Relaxed surfaces of CaTm2Se4 (Pnma)

Miller indices refer to the conventional cell with roughly a = 13.4 Å, b = 4.0 Å, c = 13.6 Å. A slab's termination, or an adsorbate's site, needn't be the most stable one. Unless it was free, the lattice is the bulk crystal's, which may come from another functional.

A (001) slab with O added as an adsorbate (8 Ca, 1 O, 32 Se and 16 Tm atoms), relaxed in r2SCAN with the first 42 atoms held:
57
Lattice="8.0043 0 0 0 13.3606 0 0 0 29.19" pbc="T T F"
Se 1.001 9.607 6.459
Se 5.003 9.607 6.459
Tm 3.002 11.216 7.35
Tm 7.004 11.216 7.35
Se 1.001 13.188 7.871
Se 5.003 13.188 7.871
Se 3.002 6.34 8.338
Se 7.004 6.34 8.338
Tm 1.001 8.127 8.828
Tm 5.003 8.127 8.828
Ca 3.002 1.591 8.956
Ca 7.004 1.591 8.956
Se 3.002 10.014 9.758
Se 7.004 10.014 9.758
Se 1.001 3.404 10.106
Se 5.003 3.404 10.106
Tm 3.002 5.328 10.872
Tm 7.004 5.328 10.872
Ca 1.001 11.519 11.291
Ca 5.003 11.519 11.291
Se 3.002 0.324 11.52
Se 7.004 0.324 11.52
Se 1.001 7.129 11.647
Se 5.003 7.129 11.647
Tm 1.001 1.961 12.599
Tm 5.003 1.961 12.599
Se 3.002 3.774 13.339
Se 7.004 3.774 13.339
Se 3.002 10.455 13.351
Se 7.004 10.455 13.351
Tm 1.001 8.641 14.091
Tm 5.003 8.641 14.091
Se 1.001 0.448 15.043
Se 5.003 0.448 15.043
Se 3.002 7.004 15.17
Se 7.004 7.004 15.17
Ca 1.001 4.839 15.399
Ca 5.003 4.839 15.399
Tm 3.002 12.008 15.818
Tm 7.004 12.008 15.818
Se 1.001 10.084 16.584
Se 5.003 10.084 16.584
Se 3.018 3.33 16.904
Se 6.991 3.33 16.904
Ca 3.025 8.231 17.735
Ca 6.982 8.231 17.735
Tm 1.002 1.515 17.799
Tm 5.004 1.45 17.837
Se 2.972 13.061 18.354
Se 7.035 13.06 18.353
Se 1.002 6.464 18.706
Se 5.004 6.395 18.806
O 1.004 3.138 19.373
Tm 2.907 4.46 19.387
Tm 7.103 4.46 19.388
Se 5.005 2.883 20.216
Se 1.003 3.504 21.238

A (001) slab with O added as an adsorbate (8 Ca, 1 O, 32 Se and 16 Tm atoms), relaxed in r2SCAN with the first 42 atoms held:
57
Lattice="8.0043 0 0 0 13.3606 0 0 0 29.19" pbc="T T F"
Se 1.001 9.607 6.459
Se 5.003 9.607 6.459
Tm 3.002 11.216 7.35
Tm 7.004 11.216 7.35
Se 1.001 13.188 7.871
Se 5.003 13.188 7.871
Se 3.002 6.34 8.338
Se 7.004 6.34 8.338
Tm 1.001 8.127 8.828
Tm 5.003 8.127 8.828
Ca 3.002 1.591 8.956
Ca 7.004 1.591 8.956
Se 3.002 10.014 9.758
Se 7.004 10.014 9.758
Se 1.001 3.404 10.106
Se 5.003 3.404 10.106
Tm 3.002 5.328 10.872
Tm 7.004 5.328 10.872
Ca 1.001 11.519 11.291
Ca 5.003 11.519 11.291
Se 3.002 0.324 11.52
Se 7.004 0.324 11.52
Se 1.001 7.129 11.647
Se 5.003 7.129 11.647
Tm 1.001 1.961 12.599
Tm 5.003 1.961 12.599
Se 3.002 3.774 13.339
Se 7.004 3.774 13.339
Se 3.002 10.455 13.351
Se 7.004 10.455 13.351
Tm 1.001 8.641 14.091
Tm 5.003 8.641 14.091
Se 1.001 0.448 15.043
Se 5.003 0.448 15.043
Se 3.002 7.004 15.17
Se 7.004 7.004 15.17
Ca 1.001 4.839 15.399
Ca 5.003 4.839 15.399
Tm 3.002 12.008 15.818
Tm 7.004 12.008 15.818
Se 1.001 10.084 16.584
Se 5.003 10.084 16.584
Se 2.987 3.361 17.007
Se 7.021 3.362 17.005
Tm 1.002 1.427 17.725
Ca 3.034 8.262 17.737
Ca 6.974 8.263 17.735
Tm 5.004 1.474 17.919
Se 2.993 13.027 18.351
Se 7.016 13.028 18.355
Se 0.999 6.506 18.539
Se 5.008 6.477 18.932
Tm 7.107 4.533 19.473
Tm 2.924 4.552 19.463
Se 4.997 2.946 20.285
Se 0.965 2.38 20.414
O 1.02 4.267 20.444

A (001) slab with O added as an adsorbate (8 Ca, 1 O, 32 Se and 16 Tm atoms), relaxed in r2SCAN with the first 42 atoms held:
57
Lattice="8.0043 0 0 0 13.3606 0 0 0 29.19" pbc="T T F"
Se 1.001 9.607 6.459
Se 5.003 9.607 6.459
Tm 3.002 11.216 7.35
Tm 7.004 11.216 7.35
Se 1.001 13.188 7.871
Se 5.003 13.188 7.871
Se 3.002 6.34 8.338
Se 7.004 6.34 8.338
Tm 1.001 8.127 8.828
Tm 5.003 8.127 8.828
Ca 3.002 1.591 8.956
Ca 7.004 1.591 8.956
Se 3.002 10.014 9.758
Se 7.004 10.014 9.758
Se 1.001 3.404 10.106
Se 5.003 3.404 10.106
Tm 3.002 5.328 10.872
Tm 7.004 5.328 10.872
Ca 1.001 11.519 11.291
Ca 5.003 11.519 11.291
Se 3.002 0.324 11.52
Se 7.004 0.324 11.52
Se 1.001 7.129 11.647
Se 5.003 7.129 11.647
Tm 1.001 1.961 12.599
Tm 5.003 1.961 12.599
Se 3.002 3.774 13.339
Se 7.004 3.774 13.339
Se 3.002 10.455 13.351
Se 7.004 10.455 13.351
Tm 1.001 8.641 14.091
Tm 5.003 8.641 14.091
Se 1.001 0.448 15.043
Se 5.003 0.448 15.043
Se 3.002 7.004 15.17
Se 7.004 7.004 15.17
Ca 1.001 4.839 15.399
Ca 5.003 4.839 15.399
Tm 3.002 12.008 15.818
Tm 7.004 12.008 15.818
Se 1.001 10.084 16.584
Se 5.003 10.084 16.584
Se 2.999 3.327 16.942
Se 7.007 3.327 16.942
Tm 1.002 1.381 17.817
Ca 3.075 8.301 17.819
Ca 6.933 8.302 17.818
Tm 5.004 1.442 17.851
Se 3.019 13.011 18.359
Se 6.991 13.011 18.359
Se 1.002 6.43 18.805
O 5.004 7.876 18.806
Tm 2.869 4.402 19.401
Tm 7.141 4.401 19.402
Se 5.005 6.186 19.539
Se 1.003 2.701 20.298
Se 5.005 2.963 20.26

A (001) slab with O added as an adsorbate (8 Ca, 1 O, 32 Se and 16 Tm atoms), relaxed in r2SCAN with the first 42 atoms held:
57
Lattice="8.0043 0 0 0 13.3606 0 0 0 29.19" pbc="T T F"
Se 1.001 9.607 6.459
Se 5.003 9.607 6.459
Tm 3.002 11.216 7.35
Tm 7.004 11.216 7.35
Se 1.001 13.188 7.871
Se 5.003 13.188 7.871
Se 3.002 6.34 8.338
Se 7.004 6.34 8.338
Tm 1.001 8.127 8.828
Tm 5.003 8.127 8.828
Ca 3.002 1.591 8.956
Ca 7.004 1.591 8.956
Se 3.002 10.014 9.758
Se 7.004 10.014 9.758
Se 1.001 3.404 10.106
Se 5.003 3.404 10.106
Tm 3.002 5.328 10.872
Tm 7.004 5.328 10.872
Ca 1.001 11.519 11.291
Ca 5.003 11.519 11.291
Se 3.002 0.324 11.52
Se 7.004 0.324 11.52
Se 1.001 7.129 11.647
Se 5.003 7.129 11.647
Tm 1.001 1.961 12.599
Tm 5.003 1.961 12.599
Se 3.002 3.774 13.339
Se 7.004 3.774 13.339
Se 3.002 10.455 13.351
Se 7.004 10.455 13.351
Tm 1.001 8.641 14.091
Tm 5.003 8.641 14.091
Se 1.001 0.448 15.043
Se 5.003 0.448 15.043
Se 3.002 7.004 15.17
Se 7.004 7.004 15.17
Ca 1.001 4.839 15.399
Ca 5.003 4.839 15.399
Tm 3.002 12.008 15.818
Tm 7.004 12.008 15.818
Se 1.001 10.084 16.584
Se 5.003 10.084 16.584
Se 7.025 3.314 16.935
Se 2.996 3.414 16.978
Ca 6.966 8.406 17.653
Tm 5.002 1.437 17.855
Tm 1.022 1.458 17.862
Ca 3.009 8.157 17.877
Se 3.007 13.016 18.347
Se 7.016 13.03 18.35
Se 5.24 6.427 18.707
O 2.32 6.611 19.341
Tm 6.97 4.372 19.417
Tm 3.087 4.606 19.423
Se 0.463 6.748 19.384
Se 1.088 2.937 20.238
Se 4.983 2.818 20.288

A (001) slab with S added as an adsorbate (8 Ca, 1 S, 32 Se and 16 Tm atoms), relaxed in r2SCAN with the first 42 atoms held:
57
Lattice="8.0043 0 0 0 13.3606 0 0 0 29.19" pbc="T T F"
Se 1.001 9.607 6.459
Se 5.003 9.607 6.459
Tm 3.002 11.216 7.35
Tm 7.004 11.216 7.35
Se 1.001 13.188 7.871
Se 5.003 13.188 7.871
Se 3.002 6.34 8.338
Se 7.004 6.34 8.338
Tm 1.001 8.127 8.828
Tm 5.003 8.127 8.828
Ca 3.002 1.591 8.956
Ca 7.004 1.591 8.956
Se 3.002 10.014 9.758
Se 7.004 10.014 9.758
Se 1.001 3.404 10.106
Se 5.003 3.404 10.106
Tm 3.002 5.328 10.872
Tm 7.004 5.328 10.872
Ca 1.001 11.519 11.291
Ca 5.003 11.519 11.291
Se 3.002 0.324 11.52
Se 7.004 0.324 11.52
Se 1.001 7.129 11.647
Se 5.003 7.129 11.647
Tm 1.001 1.961 12.599
Tm 5.003 1.961 12.599
Se 3.002 3.774 13.339
Se 7.004 3.774 13.339
Se 3.002 10.455 13.351
Se 7.004 10.455 13.351
Tm 1.001 8.641 14.091
Tm 5.003 8.641 14.091
Se 1.001 0.448 15.043
Se 5.003 0.448 15.043
Se 3.002 7.004 15.17
Se 7.004 7.004 15.17
Ca 1.001 4.839 15.399
Ca 5.003 4.839 15.399
Tm 3.002 12.008 15.818
Tm 7.004 12.008 15.818
Se 1.001 10.084 16.584
Se 5.003 10.084 16.584
Se 3.011 3.364 16.988
Se 6.999 3.364 16.987
Tm 0.998 1.466 17.713
Ca 3.019 8.249 17.726
Ca 6.99 8.249 17.726
Tm 5.003 1.478 17.874
Se 7.023 13.048 18.334
Se 2.981 13.051 18.334
Se 1.003 6.379 18.458
Se 5.006 6.501 18.938
Tm 2.965 4.555 19.475
Tm 7.044 4.553 19.475
S 1.015 2.705 20.12
Se 5.004 2.913 20.271
Se 0.995 4.383 21.58

A (001) slab with S added as an adsorbate (8 Ca, 1 S, 32 Se and 16 Tm atoms), relaxed in r2SCAN with the first 42 atoms held:
57
Lattice="8.0043 0 0 0 13.3606 0 0 0 29.19" pbc="T T F"
Se 1.001 9.607 6.459
Se 5.003 9.607 6.459
Tm 3.002 11.216 7.35
Tm 7.004 11.216 7.35
Se 1.001 13.188 7.871
Se 5.003 13.188 7.871
Se 3.002 6.34 8.338
Se 7.004 6.34 8.338
Tm 1.001 8.127 8.828
Tm 5.003 8.127 8.828
Ca 3.002 1.591 8.956
Ca 7.004 1.591 8.956
Se 3.002 10.014 9.758
Se 7.004 10.014 9.758
Se 1.001 3.404 10.106
Se 5.003 3.404 10.106
Tm 3.002 5.328 10.872
Tm 7.004 5.328 10.872
Ca 1.001 11.519 11.291
Ca 5.003 11.519 11.291
Se 3.002 0.324 11.52
Se 7.004 0.324 11.52
Se 1.001 7.129 11.647
Se 5.003 7.129 11.647
Tm 1.001 1.961 12.599
Tm 5.003 1.961 12.599
Se 3.002 3.774 13.339
Se 7.004 3.774 13.339
Se 3.002 10.455 13.351
Se 7.004 10.455 13.351
Tm 1.001 8.641 14.091
Tm 5.003 8.641 14.091
Se 1.001 0.448 15.043
Se 5.003 0.448 15.043
Se 3.002 7.004 15.17
Se 7.004 7.004 15.17
Ca 1.001 4.839 15.399
Ca 5.003 4.839 15.399
Tm 3.002 12.008 15.818
Tm 7.004 12.008 15.818
Se 1.001 10.084 16.584
Se 5.003 10.084 16.584
Se 2.998 3.365 16.998
Se 7.009 3.365 16.998
Tm 5.002 1.47 17.689
Ca 2.985 8.244 17.725
Ca 7.021 8.244 17.726
Tm 1.001 1.48 17.891
Se 3.028 13.053 18.338
Se 6.976 13.054 18.339
Se 5.003 6.356 18.385
Se 1.002 6.502 18.964
Tm 3.042 4.557 19.486
Tm 6.963 4.557 19.487
Se 1 2.919 20.277
Se 5.005 2.486 20.384
S 5.001 4.502 21.345

A (001) slab with S added as an adsorbate (8 Ca, 1 S, 32 Se and 16 Tm atoms), relaxed in r2SCAN with the first 42 atoms held:
57
Lattice="8.0043 0 0 0 13.3606 0 0 0 29.19" pbc="T T F"
Se 1.001 9.607 6.459
Se 5.003 9.607 6.459
Tm 3.002 11.216 7.35
Tm 7.004 11.216 7.35
Se 1.001 13.188 7.871
Se 5.003 13.188 7.871
Se 3.002 6.34 8.338
Se 7.004 6.34 8.338
Tm 1.001 8.127 8.828
Tm 5.003 8.127 8.828
Ca 3.002 1.591 8.956
Ca 7.004 1.591 8.956
Se 3.002 10.014 9.758
Se 7.004 10.014 9.758
Se 1.001 3.404 10.106
Se 5.003 3.404 10.106
Tm 3.002 5.328 10.872
Tm 7.004 5.328 10.872
Ca 1.001 11.519 11.291
Ca 5.003 11.519 11.291
Se 3.002 0.324 11.52
Se 7.004 0.324 11.52
Se 1.001 7.129 11.647
Se 5.003 7.129 11.647
Tm 1.001 1.961 12.599
Tm 5.003 1.961 12.599
Se 3.002 3.774 13.339
Se 7.004 3.774 13.339
Se 3.002 10.455 13.351
Se 7.004 10.455 13.351
Tm 1.001 8.641 14.091
Tm 5.003 8.641 14.091
Se 1.001 0.448 15.043
Se 5.003 0.448 15.043
Se 3.002 7.004 15.17
Se 7.004 7.004 15.17
Ca 1.001 4.839 15.399
Ca 5.003 4.839 15.399
Tm 3.002 12.008 15.818
Tm 7.004 12.008 15.818
Se 1.001 10.084 16.584
Se 5.003 10.084 16.584
Se 3.012 3.388 16.999
Se 6.999 3.389 17
Ca 3.086 8.341 17.737
Ca 6.922 8.343 17.736
Tm 1.002 1.449 17.824
Tm 5.004 1.485 17.883
Se 1.002 6.446 18.325
Se 3.015 13.019 18.334
Se 6.993 13.019 18.335
Se 5.003 6.532 18.89
Tm 2.961 4.522 19.511
Tm 7.053 4.523 19.511
Se 1.003 2.746 20.209
Se 5.006 2.927 20.304
S 1.004 6.278 20.561

A (001) slab with S added as an adsorbate (8 Ca, 1 S, 32 Se and 16 Tm atoms), relaxed in r2SCAN with the first 42 atoms held:
57
Lattice="8.0043 0 0 0 13.3606 0 0 0 29.19" pbc="T T F"
Se 1.001 9.607 6.459
Se 5.003 9.607 6.459
Tm 3.002 11.216 7.35
Tm 7.004 11.216 7.35
Se 1.001 13.188 7.871
Se 5.003 13.188 7.871
Se 3.002 6.34 8.338
Se 7.004 6.34 8.338
Tm 1.001 8.127 8.828
Tm 5.003 8.127 8.828
Ca 3.002 1.591 8.956
Ca 7.004 1.591 8.956
Se 3.002 10.014 9.758
Se 7.004 10.014 9.758
Se 1.001 3.404 10.106
Se 5.003 3.404 10.106
Tm 3.002 5.328 10.872
Tm 7.004 5.328 10.872
Ca 1.001 11.519 11.291
Ca 5.003 11.519 11.291
Se 3.002 0.324 11.52
Se 7.004 0.324 11.52
Se 1.001 7.129 11.647
Se 5.003 7.129 11.647
Tm 1.001 1.961 12.599
Tm 5.003 1.961 12.599
Se 3.002 3.774 13.339
Se 7.004 3.774 13.339
Se 3.002 10.455 13.351
Se 7.004 10.455 13.351
Tm 1.001 8.641 14.091
Tm 5.003 8.641 14.091
Se 1.001 0.448 15.043
Se 5.003 0.448 15.043
Se 3.002 7.004 15.17
Se 7.004 7.004 15.17
Ca 1.001 4.839 15.399
Ca 5.003 4.839 15.399
Tm 3.002 12.008 15.818
Tm 7.004 12.008 15.818
Se 1.001 10.084 16.584
Se 5.003 10.084 16.584
Se 6.994 3.3 16.933
Se 2.987 3.346 16.962
Ca 6.939 8.37 17.695
Tm 4.97 1.432 17.849
Ca 3.009 8.259 17.816
Tm 1.002 1.454 17.867
Se 0.841 6.324 18.331
Se 2.988 13.001 18.357
Se 6.994 13.022 18.35
Se 5.086 6.392 18.586
Tm 6.902 4.419 19.374
Tm 3.005 4.59 19.415
Se 0.988 2.946 20.248
S 1.91 6.998 20.187
Se 4.926 2.863 20.27

A (001) slab with S added as an adsorbate (8 Ca, 1 S, 32 Se and 16 Tm atoms), relaxed in r2SCAN with the first 42 atoms held:
57
Lattice="8.0043 0 0 0 13.3606 0 0 0 29.19" pbc="T T F"
Se 1.001 9.607 6.459
Se 5.003 9.607 6.459
Tm 3.002 11.216 7.35
Tm 7.004 11.216 7.35
Se 1.001 13.188 7.871
Se 5.003 13.188 7.871
Se 3.002 6.34 8.338
Se 7.004 6.34 8.338
Tm 1.001 8.127 8.828
Tm 5.003 8.127 8.828
Ca 3.002 1.591 8.956
Ca 7.004 1.591 8.956
Se 3.002 10.014 9.758
Se 7.004 10.014 9.758
Se 1.001 3.404 10.106
Se 5.003 3.404 10.106
Tm 3.002 5.328 10.872
Tm 7.004 5.328 10.872
Ca 1.001 11.519 11.291
Ca 5.003 11.519 11.291
Se 3.002 0.324 11.52
Se 7.004 0.324 11.52
Se 1.001 7.129 11.647
Se 5.003 7.129 11.647
Tm 1.001 1.961 12.599
Tm 5.003 1.961 12.599
Se 3.002 3.774 13.339
Se 7.004 3.774 13.339
Se 3.002 10.455 13.351
Se 7.004 10.455 13.351
Tm 1.001 8.641 14.091
Tm 5.003 8.641 14.091
Se 1.001 0.448 15.043
Se 5.003 0.448 15.043
Se 3.002 7.004 15.17
Se 7.004 7.004 15.17
Ca 1.001 4.839 15.399
Ca 5.003 4.839 15.399
Tm 3.002 12.008 15.818
Tm 7.004 12.008 15.818
Se 1.001 10.084 16.584
Se 5.003 10.084 16.584
Se 3.001 3.337 16.979
Se 7.005 3.337 16.98
Tm 5.003 1.39 17.827
Ca 2.984 8.322 17.826
Ca 7.022 8.322 17.826
Tm 1 1.422 17.873
Se 2.997 13.002 18.36
Se 7.008 13.002 18.36
Se 1 6.194 18.523
Se 5.003 6.44 18.946
Tm 3.087 4.406 19.444
Tm 6.919 4.405 19.445
S 1.001 8.057 19.782
Se 5.003 2.726 20.292
Se 1.001 2.879 20.29

A (001) slab (8 Ca, 32 Se and 16 Tm atoms), relaxed in r2SCAN with the first 42 atoms held:
56
Lattice="8.0043 0 0 0 13.3606 0 0 0 29.19" pbc="T T F"
Se 1.001 9.607 6.459
Se 5.003 9.607 6.459
Tm 3.002 11.216 7.35
Tm 7.004 11.216 7.35
Se 1.001 13.188 7.871
Se 5.003 13.188 7.871
Se 3.002 6.34 8.338
Se 7.004 6.34 8.338
Tm 1.001 8.127 8.828
Tm 5.003 8.127 8.828
Ca 3.002 1.591 8.956
Ca 7.004 1.591 8.956
Se 3.002 10.014 9.758
Se 7.004 10.014 9.758
Se 1.001 3.404 10.106
Se 5.003 3.404 10.106
Tm 3.002 5.328 10.872
Tm 7.004 5.328 10.872
Ca 1.001 11.519 11.291
Ca 5.003 11.519 11.291
Se 3.002 0.324 11.52
Se 7.004 0.324 11.52
Se 1.001 7.129 11.647
Se 5.003 7.129 11.647
Tm 1.001 1.961 12.599
Tm 5.003 1.961 12.599
Se 3.002 3.774 13.339
Se 7.004 3.774 13.339
Se 3.002 10.455 13.351
Se 7.004 10.455 13.351
Tm 1.001 8.641 14.091
Tm 5.003 8.641 14.091
Se 1.001 0.448 15.043
Se 5.003 0.448 15.043
Se 3.002 7.004 15.17
Se 7.004 7.004 15.17
Ca 1.001 4.839 15.399
Ca 5.003 4.839 15.399
Tm 3.002 12.008 15.818
Tm 7.004 12.008 15.818
Se 1.001 10.084 16.584
Se 5.003 10.084 16.584
Se 3.002 3.335 16.931
Se 7.004 3.335 16.931
Ca 3.002 8.273 17.735
Ca 7.003 8.273 17.735
Tm 1.001 1.444 17.861
Tm 5.003 1.444 17.861
Se 3.002 13.019 18.353
Se 7.004 13.019 18.353
Se 1 6.509 18.816
Se 5.003 6.513 18.826
Tm 3.002 4.538 19.338
Tm 7.004 4.538 19.337
Se 1.001 2.93 20.228
Se 5.003 2.927 20.227
